Relaxed surfaces of Be3Ir (P63/mmc)

Miller indices refer to the conventional cell with roughly a = 4.7 Å, c = 3.8 Å. A slab's termination, or an adsorbate's site, needn't be the most stable one. Unless it was free, the lattice is the bulk crystal's, which may come from another functional.

A (10-10) slab (18 Be and 6 Ir atoms), relaxed in r2SCAN with the first 8 atoms held:
24
Lattice="3.768 0 0 0 4.8265 0 0 0 25.5157" pbc="T T F"
Be 2.826 1.249 11.34
Be 2.826 3.577 11.34
Be 0.942 2.413 12.012
Ir 0.942 0 12.061
Be 2.826 0 13.504
Ir 2.826 2.413 13.454
Be 0.942 1.164 14.176
Be 0.942 3.663 14.176
Be 2.826 1.327 7.247
Be 2.826 3.499 7.247
Be 0.942 0 7.722
Ir 0.942 2.413 7.89
Ir 2.826 0 9.184
Be 2.826 2.413 9.411
Be 0.942 1.235 9.989
Be 0.942 3.592 9.989
Be 2.826 1.178 15.527
Be 2.826 3.648 15.527
Be 0.942 0 16.105
Ir 0.942 2.413 16.331
Ir 2.826 0 17.625
Be 2.826 2.413 17.794
Be 0.942 1.086 18.269
Be 0.942 3.74 18.269

A (0001) slab (18 Be and 6 Ir atoms), relaxed in r2SCAN with the first 8 atoms held:
24
Lattice="4.8265 0 0 -2.4132 4.1799 0 0 0 23.7399" pbc="T T F"
Be 1.164 0.672 10.928
Be 3.663 0.672 10.928
Ir 0 2.787 10.928
Be 2.413 2.836 10.928
Be 0 1.344 12.812
Ir 2.413 1.393 12.812
Be -1.249 3.508 12.812
Be 1.249 3.508 12.812
Be 1.138 0.657 7.065
Be 3.688 0.657 7.065
Be 2.413 2.865 7.065
Ir 0 2.787 7.29
Ir 2.413 1.393 8.866
Be 0 1.359 9.082
Be -1.236 3.5 9.082
Be 1.236 3.5 9.082
Be 1.177 0.68 14.658
Be 3.649 0.68 14.658
Be 2.413 2.821 14.658
Ir 0 2.787 14.874
Ir 2.413 1.393 16.45
Be 0 1.314 16.675
Be -1.275 3.523 16.675
Be 1.275 3.523 16.675

A (11-20) slab (30 Be and 10 Ir atoms), relaxed in r2SCAN with the first 12 atoms held:
40
Lattice="3.768 0 0 0 8.3597 0 0 0 26.4717" pbc="T T F"
Be 2.826 0.672 11.986
Be 0.942 7.688 11.986
Be 0.942 3.508 12.072
Be 2.826 4.852 12.072
Ir 0.942 1.393 13.236
Be 2.826 2.836 13.236
Be 0.942 5.524 13.236
Ir 2.826 6.966 13.236
Be 0.942 3.508 14.4
Be 2.826 4.852 14.4
Be 2.826 0.672 14.485
Be 0.942 7.688 14.485
Be 2.826 0.667 7.352
Be 0.942 7.693 7.352
Be 2.826 2.63 8.35
Be 0.942 5.73 8.35
Ir 0.942 1.339 8.449
Ir 2.826 7.021 8.449
Be 0.942 3.479 9.405
Be 2.826 4.881 9.405
Be 2.826 0.645 9.778
Be 0.942 7.715 9.778
Ir 2.826 2.857 10.735
Ir 0.942 5.503 10.735
Be 0.942 1.38 10.842
Be 2.826 6.98 10.842
Be 0.942 1.38 15.63
Be 2.826 6.98 15.63
Ir 2.826 2.857 15.737
Ir 0.942 5.503 15.737
Be 2.826 0.645 16.694
Be 0.942 7.715 16.694
Be 0.942 3.479 17.067
Be 2.826 4.881 17.067
Ir 0.942 1.339 18.023
Ir 2.826 7.021 18.023
Be 2.826 2.63 18.122
Be 0.942 5.73 18.122
Be 2.826 0.667 19.119
Be 0.942 7.693 19.119

A (21-30) slab (42 Be and 14 Ir atoms), relaxed in r2SCAN with the first 24 atoms held:
56
Lattice="3.768 0 0 0 12.7697 0 0 0 26.5068" pbc="T T F"
Be 2.826 7.802 11.138
Be 2.826 1.352 11.194
Be 0.942 0.032 11.448
Ir 0.942 6.385 11.41
Ir 2.826 3.648 11.937
Be 2.826 10.001 11.9
Be 0.942 2.232 12.209
Be 0.942 8.681 12.154
Be 2.826 12.362 12.717
Be 2.826 5.913 12.773
Be 0.942 4.593 13.027
Ir 0.942 10.945 12.99
Be 2.826 1.792 13.479
Ir 2.826 8.209 13.517
Be 0.942 0.472 13.733
Be 0.942 6.792 13.789
Be 2.826 4.153 14.297
Be 2.826 10.473 14.353
Ir 0.942 2.736 14.57
Be 0.942 9.154 14.607
Ir 2.826 0 15.097
Be 2.826 6.353 15.059
Be 0.942 5.033 15.313
Be 0.942 11.353 15.369
Be 2.826 9.199 7.461
Be 0.942 7.929 7.705
Be 2.826 11.338 7.948
Ir 0.942 10.173 8.369
Be 2.826 1.058 8.859
Ir 2.826 7.339 8.857
Be 0.942 12.467 8.853
Be 0.942 6.067 9.011
Be 2.826 3.139 9.583
Be 2.826 9.561 9.748
Ir 0.942 1.844 9.837
Be 0.942 8.326 9.978
Ir 2.826 11.896 10.231
Be 2.826 5.45 10.277
Be 0.942 4.096 10.52
Be 0.942 10.491 10.677
Be 2.826 8.664 15.829
Be 2.826 2.289 15.987
Be 0.942 0.935 16.23
Ir 0.942 7.258 16.276
Be 2.826 10.828 16.529
Ir 2.826 4.541 16.669
Be 0.942 9.593 16.759
Be 0.942 3.246 16.924
Be 2.826 0.318 17.496
Be 0.942 5.326 17.648
Ir 0.942 11.815 17.65
Be 2.826 6.687 17.653
Ir 2.826 8.981 18.138
Be 0.942 7.817 18.559
Be 2.826 11.226 18.802
Be 0.942 9.955 19.046
